Relaxed surfaces of BaGeN2 (Cmce)

Miller indices refer to the conventional cell with roughly a = 5.8 Å, b = 11.6 Å, c = 7.8 Å. A slab's termination, or an adsorbate's site, needn't be the most stable one. Unless it was free, the lattice is the bulk crystal's, which may come from another functional.

A (010) slab (8 Ba, 8 Ge and 16 N atoms), relaxed in r2SCAN:
32
Lattice="5.8068 0 0 0 7.7009 0 0 0 25.8048" pbc="T T F"
Ba 2.903 4.224 8.026
Ba 0 7.328 8.026
N 1.452 1.925 8.534
N 4.355 1.925 8.534
N 0 4.64 8.742
N 2.903 6.911 8.742
Ge 2.903 1.059 9.238
Ge 0 2.791 9.238
Ge 0 4.988 10.612
Ge 2.903 6.564 10.612
N 2.903 0.696 11.107
N 0 3.154 11.107
N 1.452 5.776 11.422
N 4.355 5.776 11.422
Ba 0 0.589 11.976
Ba 2.903 3.261 11.976
Ba 0 4.44 13.829
Ba 2.903 7.112 13.829
N 1.452 1.925 14.383
N 4.355 1.925 14.383
N 2.903 4.546 14.698
N 0 7.005 14.698
Ge 0 1.137 15.193
Ge 2.903 2.713 15.193
Ge 2.903 4.91 16.567
Ge 0 6.641 16.567
N 0 0.79 17.063
N 2.903 3.061 17.063
N 1.452 5.776 17.27
N 4.355 5.776 17.27
Ba 2.903 0.373 17.778
Ba 0 3.477 17.778
